Relaxed structures: R-3c InF3(01-12) on R-3m SnSb2Te4(0001)

4 cells of InF3(01-12) on 7 of SnSb2Te4(0001), with [4-3-11] along [41-50]; the film is strained by −0.2% and −2.3% in the plane and +0.6% along its normal. The learned potential PET-MAD placed the film on the substrate, for up to three pairs of terminations. DFT then relaxed up to 6 Å on each side of the interface, with the rest of the substrate held and the rest of the film rigid, and the same atoms of each slab alone.

The interface (120 F, 40 In, 28 Sb, 14 Sn and 56 Te atoms), relaxed in r2SCAN+rVV10:
258
Lattice="-2.1665 11.2573 0 -8.6659 -7.5049 0 0 0 60.48" pbc="T T F"
Te -8.664 -2.498 7.193
Te -4.331 -2.498 7.193
Te -6.498 1.255 7.193
Te -2.165 1.255 7.193
Te -8.664 5.007 7.193
Te -4.331 5.007 7.193
Te -2.165 8.76 7.193
Sb -8.662 -7.498 8.858
Sb -6.495 -3.746 8.858
Sb -8.662 0.007 8.858
Sb -4.329 0.007 8.858
Sb -6.495 3.759 8.858
Sb -2.162 3.759 8.858
Sb -4.329 7.511 8.858
Te -8.668 -5.001 10.841
Te -6.501 -1.249 10.841
Te -2.168 -1.249 10.841
Te -8.668 2.504 10.841
Te -4.335 2.504 10.841
Te -6.501 6.256 10.841
Te -2.168 6.256 10.841
Sn -8.666 -2.502 12.714
Sn -4.333 -2.502 12.714
Sn -6.499 1.251 12.714
Sn -2.167 1.251 12.714
Sn -8.666 5.003 12.714
Sn -4.333 5.003 12.714
Sn -2.167 8.756 12.714
Te -6.499 -3.752 14.595
Te -8.666 0 14.595
Te -4.333 0 14.595
Te 0 0 14.595
Te -6.499 3.752 14.595
Te -2.167 3.752 14.595
Te -4.333 7.505 14.595
Sb -8.666 -5.003 16.57
Sb -6.499 -1.251 16.57
Sb -2.167 -1.251 16.57
Sb -8.666 2.502 16.57
Sb -4.333 2.502 16.57
Sb -6.499 6.254 16.57
Sb -2.167 6.254 16.57
Te -8.666 -2.502 18.228
Te -4.333 -2.502 18.228
Te -6.499 1.251 18.228
Te -2.167 1.251 18.228
Te -8.666 5.003 18.228
Te -4.333 5.003 18.228
Te -2.167 8.756 18.228
Te -6.499 -3.752 21.304
Te -8.666 0 21.304
Te -4.333 0 21.304
Te 0 0 21.304
Te -6.499 3.752 21.304
Te -2.167 3.752 21.304
Te -4.333 7.505 21.304
Sb -8.666 -5.003 22.962
Sb -6.499 -1.251 22.962
Sb -2.167 -1.251 22.962
Sb -8.666 2.502 22.962
Sb -4.333 2.502 22.962
Sb -6.499 6.254 22.962
Sb -2.167 6.254 22.962
Te -8.666 -2.502 24.937
Te -4.333 -2.502 24.937
Te -6.499 1.251 24.937
Te -2.167 1.251 24.937
Te -8.666 5.003 24.937
Te -4.333 5.003 24.937
Te -2.167 8.756 24.937
Sn -6.499 -3.752 26.817
Sn -8.666 0 26.817
Sn -4.333 0 26.817
Sn 0 0 26.817
Sn -6.499 3.752 26.817
Sn -2.167 3.752 26.817
Sn -4.333 7.505 26.817
Te -6.545 -1.3 28.741
Te -2.204 -1.237 28.705
Te -8.619 2.483 28.681
Te -4.338 2.482 28.72
Te -2.142 6.245 28.695
Te -6.5 6.342 28.694
Te -8.772 -5.052 28.821
Sb -4.357 4.967 30.641
Sb -2.2 8.754 30.615
Sb -2.079 1.276 30.698
Sb -8.619 4.963 30.671
Sb -8.702 -2.479 30.77
Sb -4.395 -2.54 30.911
Sb -6.565 1.191 30.922
Te -10.711 3.767 32.3
Te -6.487 3.779 32.315
Te -4.256 7.505 32.306
Te -6.519 -3.869 32.414
Te -8.811 -0.003 32.365
Te -2.289 3.782 32.37
Te -4.617 -0.101 32.788
F -7.177 1.601 34.236
F -6.204 6.256 34.238
F -8.732 -3.134 34.268
F -1.985 -0.415 34.251
F -3.302 2.034 35.338
F -8.684 3.995 35.301
F -1.717 6.709 35.321
F -8.999 -5.697 35.395
F -5.056 -2.659 35.439
F -7.432 -0.837 35.447
F -5.735 3.801 35.486
F -4.199 8.402 35.477
In -5.396 -0.623 35.745
In -8.89 -2.178 35.995
In -1.909 0.553 35.981
In -7.325 2.512 35.988
In -5.812 7.149 35.969
In -7.101 -5.472 36.11
In -3.81 3.849 36.124
In -2.288 8.48 36.16
F -4.197 5.842 36.434
F -8.984 1.334 36.515
F -5.803 1.23 36.624
F -1.853 4.128 36.583
F -2.576 10.457 36.597
F -7.509 -3.578 36.743
F -3.528 -0.55 36.661
F -7.355 5.983 36.786
F -5.958 -1.271 37.786
F -9.059 -1.361 37.898
F -1.96 1.414 37.882
F -7.439 3.305 37.898
F -5.716 7.929 37.9
F -7.679 -6.189 37.959
F -4.379 3.209 37.976
F -2.787 7.816 38.014
F -6.125 -4.056 39.232
F -9.105 -3.947 39.221
F -2.039 -1.129 39.197
F -7.497 0.743 39.219
F -9.905 2.462 39.195
F -2.86 5.277 39.195
F -5.838 5.429 39.218
F -4.493 0.661 39.263
In -7.661 -5.302 39.833
In -9.555 -2.019 39.813
In -6.031 -0.626 39.757
In -2.515 0.792 39.805
In -7.932 2.665 39.818
In -6.308 7.358 39.807
In -4.408 4.072 39.853
In -2.787 8.769 39.853
F -4.603 -1.982 40.425
F -7.593 -1.825 40.44
F -10.019 -0.105 40.425
F -0.552 0.989 40.44
F -2.978 2.709 40.425
F -5.968 2.865 40.44
F -8.394 4.585 40.425
F -4.343 7.556 40.44
F -7.676 -4.477 41.72
F -6.051 0.213 41.72
F -3.084 0.168 41.715
F -8.5 2.044 41.715
F -4.426 4.904 41.72
F -1.459 4.859 41.715
F -6.875 6.735 41.715
F -2.801 9.595 41.72
F -3.17 -2.475 42.996
F -6.148 -2.324 43.003
F -8.586 -0.599 42.996
F -1.545 2.216 42.996
F -4.523 2.366 43.003
F -6.961 4.092 42.996
F -9.939 4.243 43.003
F -2.898 7.057 43.003
In -8.248 -5.102 43.622
In -4.725 -3.694 43.622
In -6.623 -0.411 43.622
In -3.1 0.997 43.622
In -8.517 2.873 43.622
In -4.998 4.279 43.622
In -1.476 5.687 43.622
In -3.373 8.97 43.622
F -6.287 -4.904 44.248
F -8.713 -3.185 44.234
F -1.671 -0.37 44.234
F -4.662 -0.214 44.248
F -7.088 1.506 44.234
F -10.078 1.662 44.248
F -3.037 4.477 44.248
F -5.463 6.196 44.234
F -8.818 -5.726 45.524
F -4.745 -2.866 45.528
F -7.193 -1.035 45.524
F -3.12 1.825 45.528
F -8.536 3.701 45.528
F -5.568 3.655 45.524
F -1.495 6.515 45.528
F -3.944 8.346 45.524
F -7.28 -3.678 46.805
F -3.216 -0.713 46.812
F -5.655 1.013 46.805
F -8.633 1.163 46.812
F -1.592 3.978 46.812
F -4.03 5.703 46.805
F -7.008 5.854 46.812
F -2.405 10.394 46.805
In -8.835 -4.897 47.43
In -5.316 -3.49 47.43
In -7.21 -0.206 47.43
In -3.692 1.2 47.43
In -9.108 3.076 47.43
In -5.585 4.484 47.43
In -2.067 5.891 47.43
In -3.96 9.175 47.43
F -7.391 -6.249 48.039
F -5.766 -1.558 48.039
F -4.141 3.132 48.039
F -2.516 7.823 48.039
F -8.764 -1.407 48.055
F -1.723 1.408 48.055
F -7.139 3.284 48.055
F -5.514 7.974 48.055
F -8.8 -3.966 49.267
F -1.759 -1.152 49.267
F -7.175 0.724 49.267
F -5.55 5.415 49.267
F -5.808 -4.048 49.404
F -4.184 0.643 49.404
F -9.6 2.519 49.404
F -2.559 5.333 49.404
F -4.234 -2.13 50.645
F -9.65 -0.253 50.645
F -2.609 2.561 50.645
F -8.025 4.437 50.645
F -7.353 -1.941 50.675
F -0.312 0.874 50.675
F -5.728 2.75 50.675
F -4.103 7.44 50.675
In -2.283 -1.853 51.12
In -7.699 0.023 51.12
In -0.658 2.838 51.12
In -6.074 4.714 51.12
In -5.848 -3.287 51.371
In -4.223 1.403 51.371
In -9.639 3.28 51.371
In -2.598 6.094 51.371
F -7.438 -4.572 51.841
F -5.813 0.119 51.841
F -4.188 4.809 51.841
F -2.563 9.5 51.841
F -2.81 -0.075 51.944
F -8.226 1.801 51.944
F -1.185 4.615 51.944
F -6.601 6.491 51.944
F -5.784 -2.409 53.109
F -4.159 2.282 53.109
F -9.575 4.158 53.109
F -2.534 6.973 53.109

The strained slab of R-3c InF3(01-12) alone (120 F and 40 In atoms), relaxed in r2SCAN+rVV10:
160
Lattice="-2.1665 11.2573 0 -8.6659 -7.5049 0 0 0 32" pbc="T T F"
F -8.072 -3.827 6.811
F -3.814 -0.287 6.811
F -9.23 1.593 6.81
F -4.819 5.553 6.812
F -4.76 -2.747 7.378
F -7.297 -1.305 7.381
F -1.511 6.636 7.376
F -4.046 8.067 7.379
F -0.736 1.593 7.481
F -3.571 2.168 7.483
F -6.152 3.472 7.48
F -8.984 4.046 7.48
In -7.469 -5.376 8.13
In -8.932 -2.367 8.106
In -5.391 -0.905 8.108
In -2.381 0.552 8.132
In -7.795 2.43 8.129
In -4.219 4.004 8.133
In -5.683 7.012 8.106
In -2.141 8.478 8.107
F -6.295 0.967 8.234
F -2.135 4.225 8.241
F -7.551 6.098 8.234
F -3.042 10.352 8.24
F -7.838 -3.682 9.285
F -3.715 -0.556 9.287
F -9.13 1.321 9.284
F -4.593 5.697 9.289
F -7.728 -6.246 10.004
F -9.241 -1.465 9.961
F -6.203 -1.422 9.96
F -2.039 1.393 10.005
F -4.477 3.132 10.005
F -7.458 3.268 10.003
F -5.998 7.916 9.96
F -2.949 7.964 9.96
F -6.232 -4.139 11.327
F -2.171 -1.184 11.336
F -7.589 0.692 11.335
F -2.981 5.24 11.327
F -9.306 -4.044 11.41
F -4.654 0.648 11.401
F -10.072 2.526 11.403
F -6.055 5.338 11.411
In -7.788 -5.369 11.908
In -9.675 -2.083 11.916
In -6.151 -0.673 11.917
In -2.642 0.743 11.906
In -8.059 2.619 11.906
In -4.539 4.012 11.908
In -6.426 7.299 11.915
In -2.901 8.708 11.917
F -4.727 -2.037 12.519
F -7.718 -1.881 12.533
F -0.677 0.934 12.533
F -3.103 2.653 12.519
F -6.093 2.81 12.533
F -8.519 4.53 12.519
F -1.478 7.344 12.519
F -4.468 7.501 12.533
F -7.8 -4.532 13.813
F -3.208 0.113 13.809
F -6.176 0.158 13.813
F -8.624 1.989 13.809
F -4.551 4.849 13.813
F -1.583 4.803 13.809
F -6.999 6.679 13.809
F -2.926 9.539 13.813
F -3.295 -2.53 15.09
F -6.272 -2.38 15.097
F -8.711 -0.654 15.09
F -1.67 2.16 15.09
F -4.647 2.311 15.097
F -7.086 4.036 15.09
F -10.064 4.187 15.097
F -3.023 7.002 15.097
In -8.372 -5.157 15.715
In -4.85 -3.749 15.715
In -6.747 -0.467 15.715
In -3.225 0.941 15.715
In -8.641 2.818 15.715
In -5.123 4.224 15.715
In -1.6 5.632 15.715
In -3.498 8.915 15.715
F -6.411 -4.96 16.342
F -8.837 -3.24 16.328
F -1.796 -0.426 16.328
F -4.786 -0.269 16.342
F -7.212 1.45 16.328
F -10.203 1.607 16.342
F -3.162 4.421 16.342
F -5.587 6.141 16.328
F -8.943 -5.781 17.617
F -4.869 -2.921 17.622
F -7.318 -1.09 17.617
F -3.244 1.769 17.622
F -8.66 3.646 17.622
F -5.693 3.6 17.617
F -1.619 6.46 17.622
F -4.068 8.291 17.617
F -7.404 -3.733 18.898
F -3.341 -0.768 18.905
F -5.779 0.957 18.898
F -8.757 1.108 18.905
F -1.716 3.922 18.905
F -4.154 5.648 18.898
F -7.132 5.798 18.905
F -2.53 10.338 18.898
In -8.96 -4.952 19.524
In -5.441 -3.546 19.524
In -7.335 -0.262 19.524
In -3.816 1.145 19.524
In -9.232 3.021 19.524
In -5.71 4.429 19.524
In -2.191 5.835 19.524
In -4.085 9.12 19.524
F -7.516 -6.304 20.133
F -5.891 -1.614 20.133
F -8.888 -1.462 20.148
F -1.847 1.352 20.148
F -4.266 3.077 20.133
F -7.263 3.229 20.148
F -2.641 7.768 20.133
F -5.639 7.919 20.148
F -8.924 -4.021 21.361
F -1.883 -1.207 21.361
F -7.299 0.669 21.361
F -5.675 5.36 21.361
F -5.933 -4.103 21.498
F -4.308 0.588 21.498
F -9.724 2.464 21.498
F -2.683 5.278 21.498
F -4.359 -2.185 22.739
F -9.775 -0.309 22.739
F -2.734 2.506 22.739
F -8.15 4.382 22.739
F -7.477 -1.996 22.769
F -0.436 0.818 22.769
F -5.853 2.694 22.769
F -4.228 7.385 22.769
In -2.408 -1.908 23.214
In -7.824 -0.032 23.214
In -0.783 2.782 23.214
In -6.199 4.659 23.214
In -5.972 -3.342 23.465
In -4.347 1.348 23.465
In -9.763 3.224 23.465
In -2.722 6.039 23.465
F -7.562 -4.627 23.934
F -5.938 0.063 23.934
F -4.313 4.754 23.934
F -2.688 9.444 23.934
F -2.935 -0.131 24.038
F -8.351 1.745 24.038
F -1.31 4.56 24.038
F -6.726 6.436 24.038
F -5.908 -2.464 25.203
F -4.283 2.227 25.203
F -9.7 4.103 25.203
F -2.659 6.917 25.203
